Relaxed surfaces of PCuS (P31)

Miller indices refer to the conventional cell with roughly a = 6.3 Å, c = 8.8 Å. A slab's termination, or an adsorbate's site, needn't be the most stable one. Unless it was free, the lattice is the bulk crystal's, which may come from another functional.

A (10-10) slab (12 Cu, 12 P and 12 S atoms), relaxed in r2SCAN+rVV10 with the first 12 atoms held:
36
Lattice="6.3266 0 0 0 8.8234 0 0 0 23.4318" pbc="T T F"
S 5.184 5.306 10.574
Cu 3.149 0.051 10.716
S 3.159 2.322 10.669
Cu 1.051 5.947 10.667
Cu 5.327 3.006 10.757
S 0.964 8.247 10.883
Cu 4.236 5.933 12.549
P 6.267 0 12.617
P 0.039 2.229 12.576
Cu 2.105 2.992 12.574
S 2.059 5.263 12.589
S 4.272 8.204 12.582
P 3.158 2.174 7.045
S 1.085 8.302 6.962
P 3.131 8.792 7.049
S 5.136 5.341 7.075
Cu 0.828 6.209 7.527
Cu 5.065 3.143 7.562
P 4.183 5.905 8.809
S 0.217 2.293 8.938
P 2.232 2.922 8.87
P 2.13 5.148 8.879
P 4.131 8.134 8.899
Cu 6.277 8.798 8.86
P 5.293 5.134 14.332
P 1.052 5.879 14.317
S 3.351 2.261 14.359
P 5.356 2.891 14.432
P 1.03 8.118 14.421
Cu 3.205 8.743 14.613
Cu 1.807 3.183 15.634
Cu 4.144 6.355 15.779
Cu 5.714 8.652 15.791
S 6.226 2.163 16.149
S 2.029 5.367 16.054
S 3.83 8.271 16.741

A (0001) slab (12 Cu, 12 P and 12 S atoms), relaxed in r2SCAN+rVV10 with the first 12 atoms held:
36
Lattice="6.3266 0 0 -3.1633 5.479 0 0 0 29.6228" pbc="T T F"
S 4.272 1.191 13.045
P -2.147 4.846 12.952
S 0.964 2.89 13.089
P -0.06 1.156 13.665
Cu 3.149 3.056 13.716
Cu -0.052 4.836 13.729
P 0.039 1.197 15.893
S 3.159 3.104 15.987
S 0.178 4.869 16.03
P 2.192 4.849 16.606
Cu 2.105 1.198 16.657
Cu -0.999 3.016 16.671
S 3.187 3.194 7.053
S 0.335 4.878 7.106
P 0.094 1.22 7.183
Cu 2.236 1.19 7.751
Cu -1.008 3.024 7.798
P 2.268 4.891 7.846
S 2.034 1.156 10.047
S -1.155 3.182 10.105
P 2.081 4.854 10.062
P -2.162 4.919 10.724
Cu 4.205 1.211 10.768
Cu 1.025 3.034 10.817
P 2.116 4.905 18.833
S 2.079 1.177 18.926
S -1.115 3.154 18.955
P -2.114 4.929 19.506
Cu 4.251 1.204 19.705
Cu 1.066 3.111 19.701
P -2.113 4.818 21.707
S 4.414 1.066 21.993
S 1.063 2.793 21.998
Cu 3.236 2.904 22.072
Cu 0.046 4.725 22.051
P 0.106 1.015 22.745

A (01-11) slab (18 Cu, 18 P and 18 S atoms), relaxed in r2SCAN+rVV10 with the first 29 atoms held:
54
Lattice="6.3266 0 0 -3.1633 10.3861 0 0 0 29.65" pbc="T T F"
Cu -0.999 6.743 11.747
Cu -2.091 10.175 11.725
Cu -0.052 3.284 11.752
S 3.159 6.116 12.032
S 2.059 9.627 12.112
P 4.18 2.619 12.153
P 4.195 0.669 13.238
Cu 3.149 4.212 13.271
Cu 2.105 7.69 13.298
P 2.107 0.084 13.647
S 0.964 3.767 13.743
P 0.039 7.043 13.702
Cu 1.051 1.699 14.773
P -0.06 5.171 14.912
P -0.971 8.612 14.878
S 5.184 1.105 15.032
S 4.272 4.626 15.209
S 3.342 8.112 15.165
Cu 4.236 2.68 16.379
Cu 3.111 6.175 16.406
Cu 2.164 9.634 16.401
S -0.004 9.006 16.687
S 2.059 2.131 16.767
P 1.017 5.509 16.808
P 1.031 3.56 17.893
Cu -0.015 7.102 17.925
Cu 2.105 0.195 17.952
P 5.27 2.974 18.301
P 3.203 9.933 18.357
S -1.474 6.821 7.318
Cu 0.576 7.173 7.756
P -2.237 8.402 8.542
Cu -1.269 5.227 8.901
S 4.052 0.973 9.012
P 3.135 4.12 9.009
P 2.117 7.668 9.136
Cu 0.942 9.351 10.099
P 3.097 2.241 10.249
P 2.22 5.713 10.192
S -1.188 8.568 10.411
S 1.101 1.74 10.53
S 0.178 5.2 10.55
S 4.142 6.688 18.379
Cu 3.972 4.572 19.019
P 5.383 1.135 19.513
S 1.915 4.056 19.693
P 3.119 8.078 19.663
S 3.38 0.561 19.885
S 1.184 7.343 19.91
Cu 1.827 1.969 20.49
Cu -0.264 8.888 20.577
S -0.174 1.603 21.413
P -2.109 7.983 21.492
Cu -2.206 10.148 21.523

A (2-1-11) slab (24 Cu, 24 P and 24 S atoms), relaxed in r2SCAN+rVV10 with the first 27 atoms held:
72
Lattice="10.8571 0 0 5.3273 9.4603 0 0 0 25.9193" pbc="T T F"
P 10.838 0.598 12.038
P 3.538 0.729 12.003
Cu 10.773 7.041 12.032
Cu 7.193 0.711 12.133
P 5.292 3.823 12.138
Cu 8.986 3.835 12.094
Cu 12.618 3.835 12.063
Cu 7.188 6.95 12.078
Cu 14.374 7.014 12.073
P 5.341 1.736 12.849
S 9.196 1.67 12.775
P 1.743 1.751 12.776
P 7.161 4.84 12.81
S 3.627 4.871 12.839
S 5.369 8.113 12.796
S 8.974 8.244 12.772
S 10.804 4.936 12.894
S 12.591 8.067 13.025
Cu 1.759 1.772 15.01
P 7.152 4.79 15.015
P 10.709 4.92 14.981
Cu 8.931 8.026 15.04
Cu 5.36 1.745 15.051
Cu 9.031 1.682 15.056
Cu 3.506 4.903 15.111
Cu 5.299 8.026 15.072
P 12.463 8.015 15.115
S 14.496 9.289 7.08
P 12.524 6.034 8.735
P 9.097 5.873 8.778
P 14.321 9.069 8.993
Cu 10.865 2.796 9.524
Cu 5.299 6.107 9.548
Cu 7.102 8.941 9.57
Cu 10.789 8.975 9.578
Cu 7.268 2.785 9.698
Cu 3.532 2.87 9.679
S 12.631 4.093 9.727
S 7.4 6.816 9.732
S 7.303 0.637 9.829
P 10.809 0.63 9.836
S 9.058 3.979 9.785
P 10.789 6.836 9.827
S 3.628 0.696 9.873
P 14.204 7.042 9.85
S 5.428 3.917 10.034
P 8.901 5.953 15.711
S 7.202 2.839 15.808
S 10.822 2.978 15.782
S 5.518 5.867 15.783
P 12.501 5.94 15.811
P 14.329 9.03 15.804
S 7.132 9.124 15.843
S 10.791 9.052 15.831
S 3.564 2.788 15.941
Cu 8.582 5.731 17.89
Cu 13.066 5.734 17.88
Cu 5.555 0.174 17.972
P 14.422 9.013 18.01
P 7.132 9.146 17.962
P 3.604 2.756 18.074
Cu 7.374 2.842 18.135
Cu 10.861 2.82 18.087
Cu 5.414 5.867 18.123
P 10.863 0.666 18.762
P 5.398 3.734 18.799
S 7.262 7.25 18.804
S 7.533 0.597 18.91
P 3.579 0.716 18.881
S 12.841 3.769 18.885
S 9.138 3.941 18.919
S 14.476 7.107 18.861
